Relaxed surfaces of SiGe (R-3m)

Miller indices refer to the conventional cell with roughly a = 3.9 Å, c = 19.2 Å. A slab's termination, or an adsorbate's site, needn't be the most stable one. Unless it was free, the lattice is the bulk crystal's, which may come from another functional.

A (0001) slab (8 Ge and 8 Si atoms), relaxed in r2SCAN:
16
Lattice="3.9248 0 0 0 6.7979 0 0 0 25.8679" pbc="T T F"
Ge 3.914 6.187 6.779
Ge 1.951 4.811 7.437
Si 3.914 6.565 9.277
Si 1.951 3.325 9.396
Si 1.951 0.99 9.968
Si 3.914 4.375 10.254
Ge 1.951 1.05 12.427
Ge 3.914 4.376 12.609
Ge 1.951 5.587 13.314
Ge 3.914 2.105 13.443
Si 1.951 5.654 15.679
Si 3.914 2.169 15.892
Si 1.951 3.375 16.51
Si 3.914 6.665 16.622
Ge 1.951 4.803 18.442
Ge 3.914 6.191 19.11

A (10-17) slab (28 Ge and 28 Si atoms), relaxed in r2SCAN:
56
Lattice="7.8496 0 0 -1.9624 10.1997 0 0 0 28.1042" pbc="T T F"
Ge 3.891 1.245 6.804
Si -1.204 6.813 7.31
Ge -0.018 1.232 7.606
Si 1.032 6.939 7.8
Ge 5.747 2.415 8.122
Si 1.926 9.128 8.095
Ge 2.065 2.379 8.163
Si 5.959 8.958 8.218
Ge 1.909 4.863 8.834
Ge 5.967 4.923 8.812
Si 3.91 9.112 9.423
Si 0.044 9.216 9.549
Si 5.935 1.149 10.227
Ge 3.937 5.236 10.213
Si 2 1.223 10.327
Ge 0.005 5.155 10.38
Ge 0.003 7.487 11.2
Ge 3.923 7.496 11.186
Si 0.015 1.563 11.539
Si 3.989 1.599 11.524
Si 3.963 3.834 12.237
Si 0.017 3.769 12.339
Ge 1.96 7.867 12.594
Ge 5.897 7.859 12.591
Ge 3.947 0.012 13.333
Ge -1.954 10.19 13.338
Si 1.997 4.192 13.571
Si 5.901 4.203 13.573
Si 1.97 6.376 14.484
Si 5.929 6.368 14.474
Ge 1.973 0.367 14.709
Ge 5.907 0.374 14.725
Ge 1.969 2.703 15.462
Ge 5.887 2.714 15.459
Si 3.964 6.78 15.71
Si 0.015 6.755 15.818
Si 0.024 8.998 16.525
Si 3.983 8.98 16.514
Ge 3.927 3.068 16.85
Ge -0.003 3.089 16.87
Ge 3.929 5.395 17.674
Si 2.007 9.326 17.741
Ge 0.009 5.353 17.84
Si 5.928 9.437 17.81
Si 3.973 1.34 18.502
Si -0.013 1.466 18.627
Ge 2.036 5.639 19.241
Ge 5.833 5.723 19.225
Si 2.039 1.588 19.831
Ge 2.106 8.145 19.893
Ge 5.709 8.214 19.933
Si 5.851 1.456 19.953
Si 4.955 3.644 20.247
Ge 0.007 9.295 20.435
Si 2.72 3.743 20.729
Ge 3.872 9.366 21.268

A (10-11) slab (20 Ge and 20 Si atoms), relaxed in r2SCAN:
40
Lattice="6.8021 0 0 2.2646 7.5158 0 0 0 29.3705" pbc="T T F"
Ge 3.268 2.475 6.656
Ge 4.738 7.484 6.749
Si 1.532 3.541 7.828
Si 2.68 7.496 7.844
Si 8.027 5.776 8.618
Si 6.673 2.097 8.653
Ge 4.352 2.759 8.935
Ge 5.68 6.518 8.87
Ge 4.485 4.831 10.202
Ge 3.366 1.001 10.284
Si 1.087 1.685 10.716
Si 2.245 5.487 10.757
Si 0 -0.001 11.987
Si 1.163 3.73 11.952
Ge 5.689 4.429 12.311
Ge 4.541 0.678 12.378
Ge 4.497 2.75 13.623
Ge 5.632 6.485 13.621
Si 2.231 3.42 14.05
Si 3.374 7.173 14.057
Si 1.153 1.695 15.287
Si 2.274 5.456 15.28
Ge 5.688 2.364 15.714
Ge 6.818 6.145 15.716
Ge 4.496 0.685 17.026
Ge 5.645 4.436 16.959
Si 2.22 1.384 17.385
Si 3.383 5.115 17.35
Si 2.296 3.429 18.621
Si 3.403 7.143 18.579
Ge 5.7 0.283 19.135
Ge 6.82 4.113 19.053
Ge 5.834 2.355 20.401
Ge 6.77 6.112 20.467
Si 3.512 3.017 20.684
Si 4.423 6.854 20.719
Si 1.852 1.573 21.509
Si 2.968 5.134 21.492
Ge 7.712 5.146 22.588
Ge 6.918 2.639 22.681

A (01-12) slab (10 Ge and 10 Si atoms), relaxed in r2SCAN:
20
Lattice="3.9248 0 0 0 6.8021 0 0 0 27.5379" pbc="T T F"
Ge 1.962 3.319 6.451
Ge 0 2.122 7.225
Si 1.962 5.275 7.949
Si 0 6.646 7.862
Ge 0 1.05 10.076
Si 1.962 4.574 10.211
Si 0 3.382 10.863
Ge 1.962 0.008 11.072
Si 0 3.328 13.286
Ge 1.962 0.08 13.469
Ge 0 5.598 14.068
Si 1.962 2.35 14.252
Ge 0 5.67 16.466
Si 1.962 2.296 16.675
Si 0 1.104 17.327
Ge 1.962 4.629 17.462
Si 0 0.403 19.589
Si 1.962 5.834 19.676
Ge 1.962 3.556 20.313
Ge 0 2.359 21.087

A (10-14) slab (12 Ge and 12 Si atoms), relaxed in r2SCAN:
24
Lattice="3.9248 0 0 0 7.8532 0 0 0 29.2006" pbc="T T F"
Ge 0 3.526 6.703
Si 0 5.754 7.623
Ge 1.962 2.999 8.178
Si 1.962 6.795 8.391
Si 1.962 1.013 9.61
Ge 1.962 4.776 9.858
Si 0 1.037 11.005
Ge 0 4.865 11.263
Ge 0 6.96 12.457
Si 0 2.87 12.574
Si 1.962 2.922 13.937
Ge 1.962 6.885 13.875
Ge 1.962 0.961 15.325
Si 1.962 4.924 15.264
Si 0 4.976 16.627
Ge 0 0.886 16.743
Ge 0 2.981 17.938
Si 0 6.809 18.196
Ge 1.962 3.07 19.343
Si 1.962 6.833 19.591
Si 1.962 1.051 20.81
Ge 1.962 4.847 21.023
Si 0 2.092 21.578
Ge 0 4.32 22.497

A (11-26) slab (14 Ge and 14 Si atoms), relaxed in r2SCAN:
28
Lattice="6.7979 0 0 2.266 7.5192 0 0 0 24.3916" pbc="T T F"
Ge 4.469 5.065 6.742
Si 1.132 2.764 7.264
Si 3.372 2.969 7.582
Ge 2.661 6.36 7.738
Si 6.947 1.079 8.629
Ge 7.826 4.793 8.565
Si 4.639 1.637 9.024
Ge 5.533 5.497 9.006
Si 3.398 0.022 10.276
Ge 4.535 3.719 10.333
Si 1.162 0.673 10.742
Ge 2.259 4.533 10.723
Ge 1.134 2.752 11.926
Si 2.279 6.547 12.042
Si 6.785 7.141 12.35
Ge 5.664 3.417 12.466
Si 5.636 5.495 13.649
Ge 4.539 1.636 13.668
Ge 2.262 2.45 14.059
Si 3.4 6.146 14.116
Ge 1.265 0.672 15.386
Si 2.159 4.532 15.368
Ge 5.77 1.376 15.827
Si 6.649 5.09 15.763
Ge 6.403 7.328 16.654
Si 3.426 3.2 16.809
Si 5.666 3.405 17.128
Ge 2.328 1.104 17.65

A (11-23) slab (14 Ge and 14 Si atoms), relaxed in r2SCAN:
28
Lattice="6.8021 0 0 1.1323 6.703 0 0 0 26.7842" pbc="T T F"
Ge 4.258 5.313 6.984
Si 6.706 1 8.03
Si 6.308 5.95 8.095
Ge 2.37 0.708 8.35
Ge 3.543 3.08 8.56
Si 5.661 2.446 9.557
Si 6.819 4.506 9.843
Ge 2.325 4.199 10.396
Ge 3.438 6.375 10.64
Si 5.688 5.923 11.414
Si 5.633 1.321 11.649
Ge 1.108 0.967 12.315
Ge 2.311 3.068 12.571
Si 4.573 2.675 13.283
Si 5.635 4.793 13.501
Ge 1.094 4.4 14.213
Ge 2.297 6.501 14.469
Si 4.575 6.147 15.135
Si 4.52 1.545 15.37
Ge 6.77 1.093 16.145
Ge 1.08 3.269 16.388
Si 3.388 2.962 16.942
Si 4.546 5.022 17.227
Ge 6.665 4.388 18.224
Ge 6.705 0.057 18.434
Si 3.9 1.518 18.69
Si 3.502 6.468 18.754
Ge 5.949 2.155 19.8

A (01-15) slab (24 Ge and 24 Si atoms), relaxed in r2SCAN with the first 20 atoms held:
48
Lattice="7.8496 0 0 1.9624 8.5572 0 0 0 29.1851" pbc="T T F"
Ge 1.962 6.782 12.045
Ge 5.887 6.782 12.045
Ge 3.925 5.388 12.325
Ge 7.85 5.388 12.325
Si 1.962 1.338 13.282
Si 5.887 1.338 13.282
Si 3.925 0.026 13.635
Si 7.85 0.026 13.635
Ge 3.925 4.532 14.593
Ge 7.85 4.532 14.593
Ge 1.962 3.138 14.873
Ge 5.887 3.138 14.873
Si 1.962 7.645 15.83
Si 5.887 7.645 15.83
Si 3.925 6.333 16.183
Si 7.85 6.333 16.183
Ge 1.962 2.282 17.14
Ge 5.887 2.282 17.14
Ge 3.925 0.888 17.42
Ge 7.85 0.888 17.42
Ge 4.638 2.174 7.419
Ge 7.176 2.168 7.369
Ge 1.991 2.121 7.467
Si 1.956 5.647 7.953
Si 3.865 4.301 8.573
Si 7.902 4.285 8.559
Si 5.891 5.473 8.736
Ge 5.949 0.606 9.327
Ge 1.911 0.515 9.388
Ge 1.953 7.496 9.633
Ge 5.907 7.68 9.683
Si 3.942 3.526 10.815
Si 7.832 3.534 10.815
Si 1.958 2.228 11.11
Si 5.892 2.225 11.124
Si 3.896 5.426 18.31
Si 7.866 5.515 18.398
Si 1.933 4.144 18.582
Si 5.897 4.184 18.582
Ge 5.938 8.146 19.784
Ge 9.764 8.499 19.811
Ge 3.853 6.914 20.184
Si 3.901 1.824 20.387
Ge 7.933 6.9 20.422
Si 7.855 2.184 20.773
Si 2.143 3.314 20.794
Si 5.692 3.296 20.763
Ge 3.908 4.938 21.996

A (02-21) slab (28 Ge and 28 Si atoms), relaxed in r2SCAN:
56
Lattice="7.8496 0 0 -1.9624 12.8771 0 0 0 25.12" pbc="T T F"
Ge 1.41 2.785 6.987
Ge 6.646 2.781 7.071
Ge 5.982 9.735 7.157
Si 1.881 0.567 7.569
Si 6.134 0.564 7.596
Si 5.97 12.011 8
Si 2.044 12.444 8.045
Ge 2.088 10.041 8.191
Si 3.968 6.524 8.607
Ge 4.17 8.903 8.636
Ge -0.054 9.006 8.689
Si 0.085 6.674 9.101
Ge 1.999 3.256 9.383
Ge 6.044 3.293 9.456
Si 2.085 5.657 9.7
Si 5.896 5.706 9.697
Si -1.918 12.858 10.286
Si 3.977 0 10.394
Ge 4.006 2.398 10.47
Ge 0.125 2.375 10.653
Ge -0.002 9.612 11.119
Ge 3.945 9.605 11.051
Si 0.021 12.015 11.354
Si 3.987 12.002 11.354
Si 1.987 6.241 12.013
Si 5.938 6.231 12.039
Ge 1.983 8.627 12.094
Ge 5.889 8.625 12.2
Ge 4.013 3.046 12.842
Ge 0.195 3.024 13.028
Si 0.048 5.431 13.136
Si 3.951 5.433 13.092
Si 0.024 12.527 13.649
Si 3.94 12.567 13.64
Ge 5.988 2.091 13.899
Ge 2.204 2.005 14.136
Ge 1.971 9.242 14.437
Ge 5.834 9.332 14.562
Si 1.982 11.62 14.605
Si 5.882 11.72 14.671
Si 3.793 5.961 15.434
Si 0.025 6.058 15.449
Ge -0.009 8.484 15.647
Ge 3.873 8.383 15.691
Si 5.846 5.021 15.999
Ge 5.829 2.669 16.296
Ge 3.55 1.817 16.548
Ge 1.484 2.977 16.661
Si 1.876 5.314 16.714
Si 1.778 12.329 16.874
Si 5.792 12.255 16.983
Si 3.725 11.15 17.417
Si -0.074 11.003 17.457
Ge 7.556 1.715 17.864
Ge 3.15 8.972 18.037
Ge 0.532 8.812 18.124

A (02-21) slab (28 Ge and 28 Si atoms), relaxed in r2SCAN:
56
Lattice="7.8496 0 0 -1.9624 12.8771 0 0 0 25.12" pbc="T T F"
Ge 1.389 2.799 6.985
Ge 6.621 2.8 7.061
Ge 5.958 9.748 7.153
Si 1.866 0.581 7.562
Si 6.119 0.58 7.59
Si 5.955 12.024 7.995
Si 2.029 12.457 8.042
Ge 2.064 10.054 8.176
Si 3.965 6.545 8.646
Ge 4.152 8.925 8.64
Ge -0.073 9.011 8.672
Si 0.076 6.679 9.078
Ge 1.988 3.264 9.38
Ge 6.023 3.297 9.453
Si 2.071 5.663 9.704
Si 5.897 5.709 9.707
Si -1.92 12.86 10.284
Si 3.971 0.007 10.392
Ge 3.989 2.404 10.483
Ge 0.108 2.379 10.639
Ge 0.006 9.613 11.11
Ge 3.951 9.606 11.055
Si 3.983 12.003 11.349
Si 0.02 12.018 11.356
Si 1.988 6.239 12.016
Si 5.93 6.235 12.045
Ge 1.988 8.626 12.092
Ge 5.896 8.627 12.196
Ge 4.001 3.05 12.86
Ge 0.17 3.028 13.008
Si 0.041 5.433 13.131
Si 3.953 5.436 13.107
Si 3.945 12.563 13.635
Si 0.021 12.533 13.651
Ge 5.977 2.083 13.899
Ge 2.167 2.02 14.127
Ge 1.972 9.245 14.436
Ge 5.84 9.326 14.561
Si 1.984 11.624 14.597
Si 5.885 11.712 14.669
Si 0.027 6.049 15.448
Si 3.794 5.962 15.446
Ge 3.874 8.386 15.692
Ge -0.001 8.478 15.652
Si 5.848 5.021 16.014
Ge 5.871 2.663 16.302
Ge 3.609 1.804 16.609
Ge 1.525 2.935 16.602
Si 1.877 5.286 16.701
Si 1.813 12.311 16.875
Si 5.811 12.237 16.982
Si 3.752 11.12 17.432
Si -0.049 10.991 17.457
Ge -0.242 1.702 17.859
Ge 0.549 8.802 18.131
Ge 3.173 8.941 18.058
